Relaxed structures from a DFT study of tricarbonyl(1,3-cyclohexadiene)ruthenium adsorbed on Si(100)-(2×1), with one H on each dimer atom

They can include metastable forms and reference structures, such as a clean host or a free molecule. Learned potentials proposed many of the starting structures, and made any amorphous part.

A slab (C9H32O3RuSi56), relaxed in r2SCAN+rVV10 with the first 32 atoms held:
101
Lattice="10.8715 0 0 0 10.8715 0 0 0 31" pbc="T T F"
H 0.806 0.806 5.006
H 6.239 0.804 5
H 1.912 1.912 5.006
H 7.35 1.914 5
H 3.524 3.524 5.006
H 8.957 3.522 5
H 4.63 4.63 5.006
H 10.068 4.632 5
H 0.804 6.239 5
H 6.242 6.242 5.006
H 7.348 7.348 5.006
H 1.914 7.35 5
H 3.522 8.957 5
H 8.959 8.959 5.006
H 4.632 10.068 5
H 10.066 10.066 5.006
Si 0 0 5.928
Si 5.436 0 5.928
Si 2.718 2.718 5.928
Si 8.154 2.718 5.928
Si 0 5.436 5.928
Si 5.436 5.436 5.928
Si 2.718 8.154 5.928
Si 8.154 8.154 5.928
Si 4.077 1.359 7.287
Si 9.513 1.359 7.287
Si 1.359 4.077 7.287
Si 6.795 4.077 7.287
Si 4.077 6.795 7.287
Si 9.513 6.795 7.287
Si 1.359 9.513 7.287
Si 6.795 9.513 7.287
Si 8.13 0.024 8.643
Si 5.46 2.695 8.643
Si 10.849 2.741 8.645
Si 8.177 5.412 8.645
Si 2.694 5.459 8.642
Si 0.024 8.131 8.643
Si 5.413 8.177 8.644
Si 2.741 10.849 8.645
Si 1.359 1.36 9.921
Si 4.076 4.077 9.915
Si 6.795 6.794 9.919
Si 9.514 9.514 9.915
Si 6.797 1.361 10.084
Si 9.512 4.076 10.087
Si 1.358 6.793 10.083
Si 4.078 9.513 10.085
Si 10.868 0.003 11.234
Si 2.721 2.72 11.234
Si 5.433 5.434 11.233
Si 8.156 8.156 11.23
Si 5.439 0.003 11.483
Si 8.154 2.718 11.49
Si 0.001 5.434 11.486
Si 2.717 8.152 11.482
Si 9.587 1.281 12.734
Si 4.007 1.439 12.726
Si 1.439 4.002 12.728
Si 6.715 4.152 12.726
Si 4.15 6.718 12.725
Si 9.438 6.872 12.723
Si 6.873 9.439 12.72
Si 1.283 9.588 12.719
Si 2.219 0.501 13.936
Si 0.518 2.201 13.934
Si 7.635 5.953 13.925
Si 5.937 7.655 13.937
Si 10.366 8.663 13.939
Si 8.66 10.361 13.949
Si 4.929 3.228 13.953
Si 3.226 4.93 13.951
H 2.591 0.126 15.333
H 0.162 2.565 15.335
H 2.85 5.306 15.347
H 7.998 5.585 15.32
H 5.569 8.031 15.334
H 10.749 8.295 15.335
H 8.282 10.716 15.348
H 5.299 2.852 15.35
O 8.332 2.728 15.897
H 10.684 5.2 15.876
C 8.361 3.385 16.837
H 0.785 6.359 16.757
C 0.04 5.564 16.884
H 9.148 6.89 16.887
H 0.742 3.524 17.169
C 9.656 6.146 17.493
C 0.6 4.432 17.757
O 5.767 5.921 17.809
H 1.589 4.704 18.146
C 6.751 5.385 18.053
Ru 8.422 4.513 18.373
C 10.552 4.137 18.925
C 9.558 6.32 18.913
H 9.052 7.161 19.371
H 10.778 3.231 19.479
C 7.673 3.286 19.636
C 10.029 5.233 19.686
O 7.247 2.541 20.395
H 9.898 5.207 20.76

A slab (C9H32O3RuSi56), relaxed in r2SCAN+rVV10 with the first 32 atoms held:
101
Lattice="10.8715 0 0 0 10.8715 0 0 0 31" pbc="T T F"
H 0.806 0.806 5.006
H 6.239 0.804 5
H 1.912 1.912 5.006
H 7.35 1.914 5
H 3.524 3.524 5.006
H 8.957 3.522 5
H 4.63 4.63 5.006
H 10.068 4.632 5
H 0.804 6.239 5
H 6.242 6.242 5.006
H 7.348 7.348 5.006
H 1.914 7.35 5
H 3.522 8.957 5
H 8.959 8.959 5.006
H 4.632 10.068 5
H 10.066 10.066 5.006
Si 0 0 5.928
Si 5.436 0 5.928
Si 2.718 2.718 5.928
Si 8.154 2.718 5.928
Si 0 5.436 5.928
Si 5.436 5.436 5.928
Si 2.718 8.154 5.928
Si 8.154 8.154 5.928
Si 4.077 1.359 7.287
Si 9.513 1.359 7.287
Si 1.359 4.077 7.287
Si 6.795 4.077 7.287
Si 4.077 6.795 7.287
Si 9.513 6.795 7.287
Si 1.359 9.513 7.287
Si 6.795 9.513 7.287
Si 8.131 0.023 8.644
Si 5.459 2.695 8.645
Si 10.849 2.742 8.642
Si 8.177 5.413 8.643
Si 2.695 5.459 8.644
Si 0.024 8.13 8.645
Si 5.412 8.177 8.642
Si 2.741 10.848 8.643
Si 1.359 1.36 9.915
Si 4.076 4.077 9.92
Si 6.793 6.794 9.915
Si 9.514 9.513 9.919
Si 6.794 1.358 10.084
Si 9.514 4.078 10.083
Si 1.361 6.795 10.086
Si 4.075 9.51 10.083
Si 0.003 0.003 11.233
Si 2.717 2.715 11.234
Si 5.434 5.44 11.233
Si 8.152 8.152 11.23
Si 8.156 2.719 11.481
Si 0.002 5.435 11.486
Si 2.719 8.153 11.49
Si 5.433 10.868 11.482
Si 9.59 1.286 12.725
Si 3.998 1.429 12.725
Si 1.435 3.997 12.728
Si 6.72 4.153 12.718
Si 4.155 6.721 12.733
Si 9.436 6.87 12.723
Si 6.869 9.434 12.72
Si 1.285 9.593 12.725
Si 4.936 3.216 13.935
Si 3.236 4.917 13.934
Si 7.644 5.942 13.938
Si 5.947 7.648 13.948
Si 10.355 8.674 13.924
Si 8.653 10.371 13.936
Si 2.209 0.507 13.952
Si 0.507 2.209 13.95
H 2.585 0.137 15.349
H 0.131 2.584 15.347
H 5.312 2.845 15.332
H 2.874 5.272 15.334
H 8.011 5.558 15.334
H 5.592 8.026 15.347
H 10.722 8.311 15.319
H 8.278 10.739 15.334
H 0.234 5.602 15.848
O 2.707 7.964 15.882
H 9.936 4.633 16.718
C 2.053 7.92 16.823
C 10.736 5.37 16.853
H 9.421 7.142 16.864
H 1.897 4.648 17.14
C 10.161 6.626 17.469
C 0.988 4.796 17.727
O 10.408 10.512 17.822
H 0.707 3.808 18.11
C 0.066 9.523 18.057
Ru 0.928 7.843 18.36
C 1.288 5.708 18.899
C 9.983 6.716 18.888
H 9.145 7.225 19.347
H 2.191 5.472 19.454
C 2.165 8.565 19.63
C 0.193 6.232 19.661
O 2.919 8.967 20.393
H 0.217 6.354 20.737

A slab (C9H32O3RuSi56), relaxed in r2SCAN+rVV10 with the first 32 atoms held:
101
Lattice="10.8715 0 0 0 10.8715 0 0 0 31" pbc="T T F"
H 0.806 0.806 5.006
H 6.239 0.804 5
H 1.912 1.912 5.006
H 7.35 1.914 5
H 3.524 3.524 5.006
H 8.957 3.522 5
H 4.63 4.63 5.006
H 10.068 4.632 5
H 0.804 6.239 5
H 6.242 6.242 5.006
H 7.348 7.348 5.006
H 1.914 7.35 5
H 3.522 8.957 5
H 8.959 8.959 5.006
H 4.632 10.068 5
H 10.066 10.066 5.006
Si 0 0 5.928
Si 5.436 0 5.928
Si 2.718 2.718 5.928
Si 8.154 2.718 5.928
Si 0 5.436 5.928
Si 5.436 5.436 5.928
Si 2.718 8.154 5.928
Si 8.154 8.154 5.928
Si 4.077 1.359 7.287
Si 9.513 1.359 7.287
Si 1.359 4.077 7.287
Si 6.795 4.077 7.287
Si 4.077 6.795 7.287
Si 9.513 6.795 7.287
Si 1.359 9.513 7.287
Si 6.795 9.513 7.287
Si 8.131 0.023 8.645
Si 5.459 2.696 8.643
Si 10.848 2.74 8.644
Si 8.176 5.413 8.642
Si 2.695 5.461 8.644
Si 0.025 8.132 8.643
Si 5.412 8.177 8.645
Si 2.742 10.847 8.642
Si 1.358 1.354 9.916
Si 4.079 4.079 9.917
Si 6.796 6.795 9.918
Si 9.517 9.514 9.919
Si 6.794 1.36 10.084
Si 9.511 4.078 10.083
Si 1.362 6.8 10.086
Si 4.075 9.512 10.086
Si 2.719 2.714 11.224
Si 5.436 5.439 11.236
Si 8.159 8.152 11.23
Si 0.003 10.869 11.24
Si 5.434 0 11.484
Si 8.152 2.719 11.485
Si 10.87 5.441 11.478
Si 2.717 8.159 11.496
Si 9.588 1.285 12.726
Si 3.997 1.436 12.724
Si 1.431 3.998 12.704
Si 6.719 4.155 12.727
Si 4.156 6.723 12.731
Si 9.44 6.872 12.727
Si 6.875 9.437 12.717
Si 1.284 9.593 12.744
Si 0.503 2.224 13.94
Si 4.925 3.227 13.94
Si 3.218 4.923 13.919
Si 7.654 5.941 13.946
Si 5.958 7.646 13.938
Si 8.657 10.367 13.943
Si 2.205 0.524 13.951
Si 10.358 8.663 13.952
H 0.129 2.612 15.332
H 5.291 2.857 15.341
H 2.806 5.282 15.305
H 8.025 5.568 15.344
H 5.614 8.041 15.335
H 8.272 10.742 15.337
H 2.582 0.182 15.353
H 10.712 8.284 15.353
O 2.848 8.252 15.579
H 5.049 5.847 16.514
C 2.571 7.727 16.561
O 10.673 5.226 17.177
H 3.303 4.296 17.37
C 4.995 5.692 17.596
C 0.676 5.843 17.587
H 5.518 7.803 17.638
H 5.754 4.936 17.83
C 3.627 5.155 17.95
Ru 2.192 6.838 18.199
C 5.282 7.002 18.343
H 6.163 6.892 18.986
C 1.117 8.204 19.003
C 4.1 7.417 19.194
C 3.168 5.207 19.307
O 0.499 9.039 19.488
H 4.163 8.411 19.625
H 2.572 4.426 19.762
C 3.419 6.428 19.976
H 3.019 6.622 20.964

A slab (C9H32O3RuSi56), relaxed in r2SCAN+rVV10 with the first 32 atoms held:
101
Lattice="10.8715 0 0 0 10.8715 0 0 0 31" pbc="T T F"
H 0.806 0.806 5.006
H 6.239 0.804 5
H 1.912 1.912 5.006
H 7.35 1.914 5
H 3.524 3.524 5.006
H 8.957 3.522 5
H 4.63 4.63 5.006
H 10.068 4.632 5
H 0.804 6.239 5
H 6.242 6.242 5.006
H 7.348 7.348 5.006
H 1.914 7.35 5
H 3.522 8.957 5
H 8.959 8.959 5.006
H 4.632 10.068 5
H 10.066 10.066 5.006
Si 0 0 5.928
Si 5.436 0 5.928
Si 2.718 2.718 5.928
Si 8.154 2.718 5.928
Si 0 5.436 5.928
Si 5.436 5.436 5.928
Si 2.718 8.154 5.928
Si 8.154 8.154 5.928
Si 4.077 1.359 7.287
Si 9.513 1.359 7.287
Si 1.359 4.077 7.287
Si 6.795 4.077 7.287
Si 4.077 6.795 7.287
Si 9.513 6.795 7.287
Si 1.359 9.513 7.287
Si 6.795 9.513 7.287
Si 8.131 0.023 8.643
Si 5.46 2.695 8.642
Si 10.849 2.742 8.645
Si 8.177 5.413 8.645
Si 2.694 5.459 8.643
Si 0.024 8.129 8.642
Si 5.414 8.177 8.645
Si 2.741 10.849 8.644
Si 1.361 1.361 9.919
Si 4.078 4.077 9.915
Si 6.796 6.795 9.921
Si 9.512 9.51 9.914
Si 6.796 1.36 10.082
Si 9.515 4.08 10.086
Si 1.357 6.793 10.084
Si 4.077 9.512 10.085
Si 2.723 2.721 11.234
Si 5.434 5.435 11.233
Si 8.158 8.152 11.236
Si -0.001 10.869 11.226
Si 5.438 0.002 11.482
Si 8.154 2.721 11.483
Si 0.001 5.438 11.493
Si 2.715 8.15 11.483
Si 9.589 1.282 12.716
Si 4.006 1.436 12.726
Si 1.442 4.003 12.727
Si 6.716 4.153 12.725
Si 4.148 6.715 12.726
Si 9.439 6.875 12.737
Si 6.872 9.439 12.722
Si 1.28 9.587 12.719
Si 2.217 0.498 13.935
Si 0.52 2.199 13.918
Si 7.636 5.951 13.936
Si 5.936 7.652 13.937
Si 10.365 8.67 13.95
Si 8.661 10.369 13.94
Si 4.934 3.222 13.952
Si 3.23 4.924 13.955
H 2.583 0.121 15.333
H 0.151 2.566 15.311
H 5.319 2.846 15.346
H 7.986 5.581 15.336
H 5.563 8.027 15.334
H 10.744 8.319 15.349
H 8.282 10.749 15.335
H 2.864 5.3 15.353
O 10.731 5.454 15.759
H 8.439 2.964 16.029
C 10.798 4.843 16.728
H 10.062 1.338 17.002
H 7.546 1.855 17.046
C 8.294 2.656 17.07
H 7.62 4.712 17.298
C 9.597 2.11 17.609
O 2.632 2.395 17.583
C 1.663 2.923 17.892
C 7.8 3.834 17.921
Ru 0.009 3.789 18.312
H 6.839 3.59 18.389
C 9.804 2.005 19.023
C 8.798 4.183 19.006
H 10.35 1.189 19.481
C 0.838 5.083 19.454
H 8.609 5.113 19.532
C 9.383 3.125 19.776
O 1.302 5.874 20.141
H 9.591 3.204 20.836

A slab (C9H32O3RuSi56), relaxed in r2SCAN+rVV10 with the first 32 atoms held:
101
Lattice="10.8715 0 0 0 10.8715 0 0 0 31" pbc="T T F"
H 0.806 0.806 5.006
H 6.239 0.804 5
H 1.912 1.912 5.006
H 7.35 1.914 5
H 3.524 3.524 5.006
H 8.957 3.522 5
H 4.63 4.63 5.006
H 10.068 4.632 5
H 0.804 6.239 5
H 6.242 6.242 5.006
H 7.348 7.348 5.006
H 1.914 7.35 5
H 3.522 8.957 5
H 8.959 8.959 5.006
H 4.632 10.068 5
H 10.066 10.066 5.006
Si 0 0 5.928
Si 5.436 0 5.928
Si 2.718 2.718 5.928
Si 8.154 2.718 5.928
Si 0 5.436 5.928
Si 5.436 5.436 5.928
Si 2.718 8.154 5.928
Si 8.154 8.154 5.928
Si 4.077 1.359 7.287
Si 9.513 1.359 7.287
Si 1.359 4.077 7.287
Si 6.795 4.077 7.287
Si 4.077 6.795 7.287
Si 9.513 6.795 7.287
Si 1.359 9.513 7.287
Si 6.795 9.513 7.287
Si 8.133 0.022 8.643
Si 5.459 2.694 8.642
Si 10.86 2.737 8.646
Si 8.166 5.417 8.643
Si 2.691 5.462 8.646
Si 0.026 8.128 8.641
Si 5.418 8.164 8.643
Si 2.736 10.861 8.646
Si 4.075 4.077 9.913
Si 6.782 6.78 9.945
Si 9.517 9.509 9.912
Si 1.377 1.38 9.95
Si 6.796 1.361 10.08
Si 9.51 4.078 10.06
Si 1.354 6.794 10.091
Si 4.072 9.504 10.057
Si 8.161 8.147 11.232
Si 0.005 10.869 11.229
Si 2.741 2.757 11.281
Si 5.411 5.409 11.265
Si 5.435 10.847 11.449
Si 8.171 2.72 11.468
Si 10.845 5.432 11.473
Si 2.724 8.162 11.475
Si 9.595 1.279 12.715
Si 4.005 1.389 12.707
Si 1.398 4.021 12.74
Si 6.75 4.159 12.725
Si 4.145 6.725 12.728
Si 9.433 6.871 12.74
Si 6.879 9.44 12.706
Si 1.283 9.588 12.723
Si 5.939 7.67 13.931
Si 8.663 10.366 13.937
Si 2.208 0.501 13.955
Si 0.496 2.207 13.955
Si 5.403 2.737 14.024
Si 7.64 5.959 13.972
Si 10.367 8.663 13.951
Si 2.757 5.394 14.101
H 6.31 1.872 14.828
H 1.858 6.377 14.761
H 2.607 0.105 15.335
H 0.065 2.554 15.337
O 4.498 3.481 15.25
H 5.56 8.101 15.307
H 10.743 8.299 15.347
H 8.278 10.745 15.328
H 7.999 5.58 15.368
C 3.459 4.255 15.485
O 10.73 5.421 16.545
H 5.24 6.424 16.699
C 0.898 4.979 16.778
H 6.109 4.356 17.218
Ru 2.591 4.272 17.27
C 1.984 2.474 17.445
O 1.68 1.38 17.627
H 3.009 7.117 17.564
C 4.993 6.155 17.728
C 3.488 6.201 17.901
C 5.548 4.762 18.063
C 4.43 3.812 18.427
H 5.458 6.922 18.36
H 4.724 2.772 18.533
H 6.259 4.825 18.897
C 2.892 5.556 19.043
C 3.401 4.271 19.323
H 2.047 5.964 19.583
H 2.956 3.647 20.089
